Relaxed point defects in CaY2Te4 (R-3m)

Each is one defect in a periodic cell, named by the atoms that it adds and removes. Nearby atoms may have rearranged, and its site needn't be the most stable one. Unless it was free, the lattice is the bulk crystal's, which may come from another functional.

One Y vacancy (Ca9Te36Y17, net moment 3 μB), relaxed in r2SCAN+rVV10:
62
Lattice="6.5983 11.4287 0 -13.1967 0 0 -8.7978 -10.1588 14.1312" pbc="T T T"
Ca -11.003 3.78 0.013
Ca -8.775 7.639 0.013
Ca -0.026 7.634 0.024
Ca -13.166 -0.018 0.071
Ca -8.83 -0.021 0.078
Ca -4.397 7.658 0.078
Te -8.798 5.08 1.85
Te -10.998 1.289 1.911
Te -6.589 1.272 1.868
Te -2.204 1.273 1.868
Te -4.396 5.07 1.868
Te 0.002 5.078 1.856
Te -6.615 8.88 1.911
Te -2.187 8.882 1.924
Te 2.202 8.888 1.856
Y -6.595 -1.307 3.817
Y -2.193 -1.306 3.815
Y -4.397 2.539 3.849
Y -8.828 2.555 3.81
Y 0.035 2.552 3.815
Y 2.204 6.347 3.838
Y -6.627 6.368 3.81
Y -2.166 6.365 3.817
Te -15.406 -3.819 5.411
Te -6.58 -3.82 5.412
Te -10.995 -3.727 5.376
Te -13.112 -0.049 5.373
Te -8.869 -0.043 5.376
Te -4.394 -0.015 5.391
Te -10.994 3.823 5.411
Te -6.612 3.817 5.39
Te -2.184 3.813 5.391
Te -13.195 -2.533 8.728
Te -8.8 -2.538 8.742
Te -4.403 -2.543 8.748
Te -11.002 1.265 8.728
Te -6.625 1.253 8.7
Te -2.174 1.255 8.695
Te -8.808 5.085 8.741
Te -4.398 5.111 8.7
Te 0 5.085 8.748
Y -4.396 2.538 10.233
Y -17.599 -5.078 10.315
Y -13.204 -5.069 10.286
Y -8.796 -5.074 10.305
Y -15.395 -1.273 10.293
Y -11.001 -1.268 10.301
Y -6.602 -1.274 10.305
Y -13.193 2.541 10.293
Y -8.81 2.541 10.286
Te -13.186 -7.625 12.24
Te -17.593 -7.637 12.278
Te -8.815 -7.641 12.253
Te -15.379 -3.803 12.278
Te -11.014 -3.806 12.276
Te -6.603 -3.807 12.287
Te -13.199 0.001 12.275
Te -8.81 0.012 12.276
Te -4.388 0.026 12.253
Ca -13.194 -10.156 14.126
Ca -15.39 -6.353 14.126
Ca -10.998 -6.353 14.126
